Relaxed structures: Fm-3m CsF(100) on Pm-3m Mg3NF3(100)

1 cell of CsF(100) on 1 of Mg3NF3(100), with [01-1] along [010]; the film is strained by −0.6% and −0.6% in the plane and +0.5% along its normal. The learned potential PET-MAD placed the film on the substrate, for up to three pairs of terminations. DFT then relaxed up to 6 Å on each side of the interface, with the rest of the substrate held and the rest of the film rigid, and the same atoms of each slab alone.

The interface (7 Cs, 22 F, 15 Mg and 5 N atoms), relaxed in r2SCAN+rVV10:
49
Lattice="4.1812 0 0 0 4.1812 0 0 0 53.76" pbc="T T F"
F 4.177 4.178 7.23
Mg 4.176 2.087 7.44
Mg 2.086 4.178 7.44
N 2.085 2.088 7.478
Mg 2.087 2.088 9.57
F 4.178 2.087 9.577
F 2.086 4.179 9.578
F 0 0 11.684
N 2.09 2.09 11.679
Mg 4.18 2.089 11.672
Mg 2.091 4.18 11.671
F 2.091 0 13.774
F 0 2.091 13.774
Mg 2.091 2.091 13.774
F 0 0 15.865
Mg 2.091 0 15.865
Mg 0 2.091 15.865
N 2.091 2.091 15.865
F 2.091 0 17.955
F 0 2.091 17.955
Mg 2.091 2.091 17.955
F 0 0 20.046
Mg 2.091 0 20.046
Mg 0 2.091 20.046
N 2.091 2.091 20.046
F 2.09 0 22.147
F 0 2.091 22.147
Mg 2.091 2.091 22.147
Mg 2.09 0 24.249
Mg 0 2.09 24.249
N 2.09 2.09 24.247
F 0 0 24.253
F 0 2.091 26.341
Mg 2.091 2.091 26.341
F 2.091 4.181 26.341
F 2.091 2.09 28.313
Cs 0.003 4.18 28.492
Cs 2.111 2.07 31.462
F 0.02 4.161 31.531
F 2.111 2.063 34.474
Cs 0.021 4.153 34.474
Cs 2.111 2.063 37.466
F 0.021 4.153 37.466
F 2.111 2.063 40.457
Cs 0.021 4.153 40.457
Cs 2.118 2.071 43.456
F 0.02 4.162 43.528
F 2.107 2.063 46.367
Cs 0.018 4.155 46.482

The strained slab of Fm-3m CsF(100) alone (7 Cs and 7 F atoms), relaxed in r2SCAN+rVV10:
14
Lattice="4.1812 0 0 0 4.1812 0 0 0 32" pbc="T T F"
Cs 0.005 4.174 6.975
F 2.094 2.084 7.096
F 0.018 4.165 9.939
Cs 2.112 2.07 10.021
F 2.116 2.058 13.017
Cs 0.026 4.148 13.017
Cs 2.116 2.058 16.009
F 0.026 4.148 16.009
F 2.116 2.058 19
Cs 0.026 4.148 19
Cs 2.123 2.066 21.999
F 0.025 4.157 22.07
F 2.112 2.058 24.91
Cs 0.024 4.15 25.025

The interface (7 Cs, 22 F, 15 Mg and 5 N atoms), relaxed in r2SCAN+rVV10:
49
Lattice="4.1812 0 0 0 4.1812 0 0 0 53.76" pbc="T T F"
F 4.176 2.088 6.941
F 2.084 4.179 6.94
Mg 2.087 2.087 7.01
Mg 4.178 2.087 9.038
Mg 2.085 4.179 9.036
N 2.087 2.088 9.064
F 4.178 4.179 9.075
Mg 2.089 2.089 11.154
F 4.179 2.089 11.155
F 2.087 4.18 11.155
F 0 0 13.251
Mg 2.091 0 13.251
Mg 0 2.091 13.251
N 2.091 2.091 13.251
F 2.091 0 15.341
F 0 2.091 15.341
Mg 2.091 2.091 15.341
F 0 0 17.432
Mg 2.091 0 17.432
Mg 0 2.091 17.432
N 2.091 2.091 17.432
F 2.091 0 19.523
F 0 2.091 19.523
Mg 2.091 2.091 19.523
F 0.001 0.001 21.624
Mg 2.091 0 21.599
N 2.091 2.091 21.629
Mg 0.001 2.091 21.65
F 2.092 0.001 23.73
F 0.001 2.092 23.712
Mg 2.092 2.092 23.747
Mg 2.094 0.002 25.681
N 2.093 2.092 25.913
F 0.003 0.002 26.337
Mg 0.003 2.093 26.376
F 0.004 2.097 28.485
Cs 2.096 0.009 28.802
Cs 0.009 2.124 31.696
F 2.1 0.035 31.788
Cs 2.1 0.038 34.718
F 0.009 2.128 34.718
F 2.1 0.038 37.709
Cs 0.009 2.128 37.709
Cs 2.1 0.038 40.7
F 0.009 2.128 40.7
Cs 0.016 2.136 43.699
F 2.1 0.046 43.771
F 0.005 2.129 46.61
Cs 2.098 0.039 46.725
